Relaxed structures: R-3c CaCO3(10-14) on Cmcm Ta3N5(001)

2 cells of CaCO3(10-14) on 4 of Ta3N5(001), with [20-2-1] along [100]; the film is strained by +2.3% and −3.7% in the plane and +1.4% along its normal. The learned potential PET-MAD placed the film on the substrate, for up to three pairs of terminations. DFT then relaxed up to 6 Å on each side of the interface, with the rest of the substrate held and the rest of the film rigid, and the same atoms of each slab alone.

The strained slab of R-3c CaCO3(10-14) alone (24 C, 24 Ca and 72 O atoms), relaxed in r2SCAN+rVV10:
120
Lattice="-7.7481 0 0 0 -10.2404 0 0 0 30.24" pbc="T T F"
O -2.735 -10.238 6.831
O -6.619 -8.095 6.832
O -2.934 -5.045 6.832
O -6.828 -3.054 6.828
O -2.486 -8.015 7.189
O -6.364 -0.077 7.183
O -6.36 -5.2 7.336
O -2.488 -2.893 7.343
C -2.198 -9.246 7.437
C -6.075 -9.086 7.429
Ca -4.462 -6.665 7.497
Ca -0.542 -6.608 7.544
C -2.303 -4.164 7.499
C -6.183 -3.927 7.49
Ca -4.412 -1.475 7.542
Ca -0.591 -1.424 7.502
O -1.27 -9.507 8.309
O -5.138 -8.827 8.293
O -5.277 -3.522 8.335
O -1.401 -4.563 8.352
O -7.741 -7.217 9.714
O -3.944 -6.03 9.693
O -0.066 -2.062 9.696
O -3.876 -0.877 9.715
Ca -4.97 -9.172 10.541
C -3.128 -6.591 10.517
Ca -4.979 -4.056 10.535
C -7.001 -1.499 10.521
Ca -1.094 -9.153 10.556
O -3.041 -7.873 10.561
C -6.966 -6.622 10.552
O -6.92 -5.341 10.596
Ca -1.103 -4.029 10.551
O -3.056 -2.748 10.611
C -3.095 -1.466 10.553
O -6.906 -0.217 10.552
O -2.413 -5.868 11.306
O -6.294 -2.221 11.32
O -2.363 -0.757 11.339
O -6.245 -7.329 11.352
O -4.748 -9.808 12.757
O -0.951 -8.46 12.77
O -4.748 -4.688 12.757
O -0.951 -3.34 12.77
O -0.136 -5.283 13.535
O -0.136 -0.163 13.535
C -4.03 -9.175 13.609
C -0.183 -9.118 13.578
O -4.08 -7.892 13.648
Ca -5.981 -6.587 13.595
Ca -2.108 -6.585 13.594
C -4.03 -4.055 13.609
C -0.183 -3.998 13.578
O -4.08 -2.772 13.648
Ca -5.981 -1.467 13.595
Ca -2.108 -1.465 13.594
O -3.264 -9.828 14.421
O -7.213 -8.486 14.432
O -3.264 -4.708 14.421
O -7.213 -3.365 14.432
O -1.747 -7.248 15.815
O -5.698 -5.9 15.828
O -1.747 -2.127 15.815
O -5.698 -0.78 15.828
O -4.883 -7.843 16.593
C -4.93 -6.558 16.636
O -4.883 -2.723 16.593
C -4.93 -1.438 16.636
Ca -6.855 -9.145 16.652
Ca -2.98 -9.147 16.653
C -1.029 -6.615 16.667
O -1.079 -5.332 16.706
Ca -6.855 -4.025 16.652
Ca -2.98 -4.027 16.653
C -1.029 -1.495 16.667
O -1.079 -0.211 16.706
O -0.263 -7.268 17.479
O -4.212 -5.925 17.49
O -0.263 -2.148 17.479
O -4.212 -0.805 17.49
O -6.583 -9.86 18.929
O -2.703 -8.414 18.92
O -6.583 -4.74 18.929
O -2.703 -3.293 18.92
C -5.861 -9.152 19.723
C -1.988 -9.121 19.723
O -5.918 -7.871 19.676
Ca -3.991 -6.566 19.715
Ca -0.117 -6.59 19.705
O -2.05 -5.281 19.687
C -5.861 -4.032 19.723
C -1.988 -4.001 19.723
O -5.918 -2.751 19.676
Ca -0.117 -1.47 19.705
Ca -3.991 -1.446 19.715
O -2.05 -0.161 19.687
O -5.07 -9.734 20.554
O -1.199 -8.536 20.553
O -5.07 -4.614 20.554
O -1.199 -3.416 20.553
O -3.765 -7.011 21.94
O -7.64 -6.15 21.934
O -3.765 -1.89 21.94
O -7.64 -1.03 21.934
Ca -0.662 -9.168 22.736
Ca -4.536 -9.117 22.74
Ca -4.536 -3.997 22.74
Ca -0.662 -4.048 22.736
C -2.848 -6.68 22.802
C -6.724 -6.482 22.797
C -2.848 -1.56 22.802
C -6.724 -1.361 22.797
O -6.488 -7.735 22.997
O -2.613 -5.426 23.003
O -6.488 -2.614 22.997
O -2.613 -0.306 23.003
O -2.259 -7.614 23.438
O -6.138 -5.547 23.436
O -2.259 -2.494 23.438
O -6.138 -0.427 23.436
